Relaxed point defects in ZrTaN (P4/nmm)

Each is one defect in a periodic cell, named by the atoms that it adds and removes. Nearby atoms may have rearranged, and its site needn't be the most stable one. Unless it was free, the lattice is the bulk crystal's, which may come from another functional.

One N vacancy (N15Ta16Zr16), relaxed in r2SCAN:
47
Lattice="-6.6794 -6.6794 0 6.6794 -6.6794 0 0 6.6794 7.7792" pbc="T T T"
N -0.833 -10.856 1.097
Zr 0.835 -9.153 1.118
N -4.177 -7.512 1.097
N -0.839 -7.519 1.062
N 2.509 -7.519 1.062
Zr -5.844 -5.844 1.094
Zr -2.474 -5.844 1.118
Zr 4.144 -5.844 1.118
N -4.177 -4.177 1.097
N -0.839 -4.17 1.062
N 2.509 -4.17 1.062
Zr 0.835 -2.536 1.118
N -0.833 -0.833 1.097
Zr -2.505 -9.184 1.162
Zr 0.835 -5.844 1.165
Zr -2.505 -2.505 1.162
Ta -0.826 -7.505 3.199
Ta 2.496 -7.505 3.199
Ta -4.206 -4.206 3.215
Ta -0.826 -4.184 3.199
Ta 2.496 -4.184 3.199
Ta 5.876 -4.206 3.215
Ta -0.804 -0.804 3.215
Ta 2.474 -0.804 3.215
Ta -2.505 -2.505 4.525
Ta 4.175 -2.505 4.525
Ta -2.506 -5.844 4.583
Ta 0.835 -5.844 4.588
Ta -5.844 -2.506 4.583
Ta 0.835 -2.504 4.583
Ta -2.504 0.835 4.583
Ta 0.835 0.835 4.743
Zr -0.849 -4.161 6.646
Zr 2.519 -4.161 6.646
Zr -0.877 -0.877 6.619
Zr 2.547 -0.877 6.619
Zr -4.161 -0.849 6.646
Zr 5.83 -0.849 6.646
Zr -0.877 2.547 6.619
Zr 2.547 2.547 6.619
N 0.835 -5.844 6.677
N -2.505 -2.505 6.697
N 0.835 -2.55 6.694
N 4.175 -2.505 6.697
N -2.55 0.835 6.694
N 4.22 0.835 6.694
N 0.835 4.22 6.694
